Relaxed structures: amorphous La50Ba25Zr25 oxide

A learned potential made each cell by melting and quenching, and DFT then relaxed it at 0 K.

A cell of the glass, with its volume free (Ba10La20O60Zr10), relaxed in r2SCAN+rVV10:
100
Lattice="12.0561 0 0 0 12.0561 0 0 0 12.0561" pbc="T T T"
O 1.921 10.836 0.656
O 0.232 4.282 0.777
O 5.463 8.02 0.837
O 2.072 2.024 1.042
O 11.289 9.19 1.022
Zr 6.616 9.714 0.998
La 9.977 11.433 0.999
La 7.566 2.905 1.063
O 7.609 11.672 1.154
Ba 4.448 0.831 1.336
O 11.812 0.818 1.459
La 3.363 8.642 1.561
Ba 0.568 6.614 1.655
O 9.693 3.447 1.842
O 10.031 6.435 1.996
O 5.136 10.45 2.585
La 11.825 2.834 2.664
O 7.21 4.665 2.708
O 7.626 9.288 2.69
O 6.642 1.714 2.886
O 3.326 6.759 3.036
La 1.063 11.487 2.984
Zr 9.119 5.141 3.126
O 2.51 9.731 3.308
O 9.809 11.415 3.338
La 7.457 11.687 3.519
O 3.135 0.422 3.591
Ba 9.999 8.597 3.645
Ba 6.054 7.384 3.764
O 1.317 4.259 3.866
O 0.321 7.138 4.069
Zr 2.857 5.34 4.344
Zr 4.124 10.864 4.41
O 11.927 1.099 4.548
O 10.357 4.157 4.473
O 8.484 6.491 4.569
O 11.97 10.147 4.552
Ba 6.49 3.237 4.819
O 4.095 4.019 5.196
La 1.729 8.638 5.204
O 4.278 8.947 5.19
O 5.805 11.637 5.318
Zr 10.689 11.585 5.274
Ba 2.131 1.91 5.517
La 11.834 5.642 5.644
O 9.002 0.845 5.772
O 2.51 11.083 5.861
O 9.372 10.145 6.049
O 2.267 6.173 6.051
O 5.745 6.557 6.446
La 9.99 2.829 6.474
O 0.264 3.579 6.785
La 8.052 6.526 6.915
O 10.517 7.083 6.882
O 8.136 4.145 7.04
La 7.527 11.472 7.034
O 11.63 11.359 7.155
La 4.713 8.668 7.438
La 4.202 5.099 7.517
O 1.094 9.028 7.453
O 6.941 9.166 7.517
La 10.746 9.113 7.808
Zr 1.674 11.097 7.75
O 1.584 1.144 7.992
O 3.717 10.856 8.384
O 6.93 1.189 8.569
Zr 0.709 3.033 8.674
O 10.5 2.758 8.753
O 3.767 6.924 8.795
O 2.66 3.675 8.878
Ba 4.178 1.518 9.002
O 8.408 7.373 9.203
O 8.524 10.759 9.15
Ba 10.668 0.3 9.325
O 5.693 4.753 9.268
Ba 1.297 6.89 9.299
La 7.532 3.443 9.366
Zr 7.461 9.036 9.533
O 1.299 10.655 9.76
O 5.505 8.734 9.872
O 0.297 4.6 9.978
O 11.359 8.427 10.144
O 0.487 1.973 10.555
La 3.554 10.297 10.595
La 7.221 0.214 10.813
La 5.027 6.517 10.792
O 3.135 0.609 10.985
O 8.547 4.463 11.193
O 6.195 2.208 11.31
La 10.616 3.406 11.348
Zr 0.36 9.571 11.432
O 11.554 11.427 11.396
O 9.146 1.382 11.465
La 2.137 3.836 11.568
Ba 9.535 7.13 11.597
O 2.054 8.39 11.55
O 7.979 9.253 11.573
O 3.241 5.752 11.818
O 5.452 10.946 11.78
Zr 1.252 0.602 11.871

A cell of the glass, with its volume free (Ba10La20O60Zr10), relaxed in r2SCAN+rVV10:
100
Lattice="11.8932 0 0 0 11.8932 0 0 0 11.8932" pbc="T T T"
O 2.87 9.278 0.563
O 6.737 0.286 0.68
La 4.966 1.878 0.703
Zr 3.209 4.935 0.68
O 4.165 6.776 0.708
La 8.776 1.153 0.845
O 11.101 4.68 0.769
O 8.85 6.517 1.059
O 0.819 11.598 1.062
O 7.981 3.682 1.158
Ba 0.259 7.034 1.382
Zr 2.735 11.315 1.415
O 2.655 1.607 1.582
La 0.394 2.577 1.564
O 9.883 11.296 1.617
O 4.83 4.087 1.687
La 6.304 6.228 1.703
O 1.833 4.68 2.026
Zr 9.636 4.777 2.086
O 6.905 8.525 2.117
O 4.524 11.694 2.613
O 10.201 2.919 2.765
La 6.75 10.758 2.961
Ba 3.444 8.026 3.097
O 7.767 1.027 3.234
O 10.637 6.133 3.228
La 11.529 11.069 3.179
O 7.975 5.443 3.443
O 2.219 10.567 3.448
La 7.272 3.254 3.623
La 8.851 7.751 3.571
O 0.458 1.451 3.69
Ba 2.933 3.092 3.748
O 5.091 6.303 3.695
O 10.994 8.87 3.888
O 5.058 9.568 4.349
Zr 3.851 11.197 4.591
Zr 11.075 2.557 4.81
O 5.342 3.222 4.802
O 0.28 4.21 4.84
O 7.981 9.801 4.838
La 11.792 6.684 5.234
O 9.115 2.927 5.35
O 10.52 11.807 5.332
O 5.719 0.07 5.478
O 3.203 1.077 5.477
La 8.22 0.699 5.583
La 4.879 5.593 5.748
O 2.566 6.393 5.709
O 9.592 7.26 5.866
La 10.009 9.6 6.257
Zr 4.923 1.909 6.402
La 6.204 9.646 6.478
O 3.424 10.206 6.475
Ba 1.101 11.764 6.564
O 11.848 2.223 6.675
O 0.396 8.609 6.738
O 3.817 3.749 6.86
O 6.875 2.112 6.982
La 1.427 4.043 6.955
O 5.089 7.58 7.079
Ba 8.837 4.962 7.235
La 2.712 8.101 7.28
O 8.284 11.139 7.359
O 11.796 5.715 7.594
O 4.552 1.515 8.387
O 7.318 8.504 8.415
O 6.395 5.254 8.497
O 10.174 9.614 8.692
Ba 10.6 1.357 8.786
La 11.466 7.711 8.89
O 1.733 3.298 9.073
Zr 5.868 7.15 9.074
Ba 3.721 10.978 9.097
O 1.05 11.886 9.124
La 6.941 1.345 9.165
La 4.257 3.923 9.223
O 8.894 3.181 9.323
Zr 8.239 10.239 9.251
O 6.309 10.992 9.314
O 3.944 6.253 9.53
O 1.767 8.405 9.485
O 9.468 6.21 9.742
O 4.612 8.673 9.917
O 8.877 0.12 10.211
Ba 11.677 4.578 10.264
La 1.875 1.496 10.57
O 6.033 2.92 10.627
La 7.745 4.487 10.707
O 6.863 6.806 10.93
Zr 3.05 7.721 10.919
O 8.367 9.39 11.115
Zr 8.942 7.498 11.224
Ba 11.154 10.609 11.197
O 11.62 2.034 11.264
O 3.294 3.366 11.334
O 10.928 8.013 11.296
O 1.821 6.123 11.408
O 3.714 0.035 11.546
Ba 5.854 9.841 11.796
